Relaxed surfaces of SnHf3O8 (P1)

Miller indices refer to the conventional cell with roughly a = 5.1 Å, b = 5.4 Å, c = 5.1 Å, alpha = 90.0°, beta = 90.0°, gamma = 97.6°. A slab's termination, or an adsorbate's site, needn't be the most stable one. Unless it was free, the lattice is the bulk crystal's, which may come from another functional.

A (010) slab (6 Hf, 16 O and 2 Sn atoms), relaxed in r2SCAN with the first 9 atoms held:
24
Lattice="5.092 0 0 0.1411 5.1319 0 0 0 25.1462" pbc="T T F"
O 1.668 1.846 10.713
Hf 2.863 3.513 11.138
Hf 0.249 0.666 11.526
O 4.183 2.271 12.028
O 1.262 4.103 12.294
O 3.839 4.675 12.853
O 1.088 1.41 13.36
Hf 5.093 3.155 13.774
Sn 2.533 0.379 14.322
O 3.786 5.121 7.676
O 1.1 2.337 7.911
Hf 5.006 3.833 8.581
Sn 2.42 1.127 8.794
O 3.71 2.57 9.366
O 1.484 4.678 9.642
O 4.103 4.914 10.291
O 3.723 1.958 14.752
O 1.446 4.039 15.021
O 4.024 4.324 15.685
O 1.591 1.338 16.04
Hf 2.867 2.784 16.588
Hf 0.273 0.097 16.776
O 4.158 1.565 17.493
O 1.604 3.945 17.68

A (1-11) slab (12 Hf, 32 O and 4 Sn atoms), relaxed in r2SCAN with the first 21 atoms held:
48
Lattice="6.9665 0 0 -3.1585 6.393 0 0 0 26.8473" pbc="T T F"
O 5.51 1.838 11.143
Sn 2.142 6.091 11.582
O 1.503 1.591 11.767
Hf 0.12 3.093 11.785
O 2.026 4.086 11.8
Hf 3.433 2.539 11.955
Hf -1.578 6.003 12.151
O 3.666 0.463 12.56
O 4.94 3.836 12.702
O 3.481 6.39 13.066
O 0.286 3.326 13.781
O 2.933 2.508 14.059
O -1.329 5.844 14.283
Sn -1.539 3.704 14.723
Hf 3.406 0.706 14.925
O 5.312 1.699 14.94
O 1.631 5.597 14.908
Hf 6.719 0.152 15.096
Hf 1.708 3.616 15.291
O 3.793 4.469 15.701
O 1.259 1.449 15.843
O 3.754 1.784 7.514
O 6.519 0.818 7.851
O 2.01 4.233 8.039
O -1.704 4.041 8.38
Sn 2.057 2.129 8.494
O 1.92 0.082 8.657
Hf 3.725 5.466 8.653
Hf 5.203 1.981 8.849
Hf 0.151 4.921 8.91
O 0.372 2.85 9.476
O 1.616 6.25 9.607
O 3.382 2.517 9.966
O 3.973 5.676 10.641
O -0.352 4.898 10.909
O -0.23 4.055 16.257
O 3.573 0.901 16.919
O 6.254 0.17 17.15
O 1.962 3.419 17.384
Sn 1.734 1.307 17.963
Hf 3.43 4.761 17.956
Hf -0.102 4.143 18.208
O 4.889 3.301 18.273
O -1.602 5.693 18.33
Hf 4.877 1.203 18.448
O 0.055 2.151 18.794
O 1.667 5.417 18.944
O 3.158 1.488 19.364
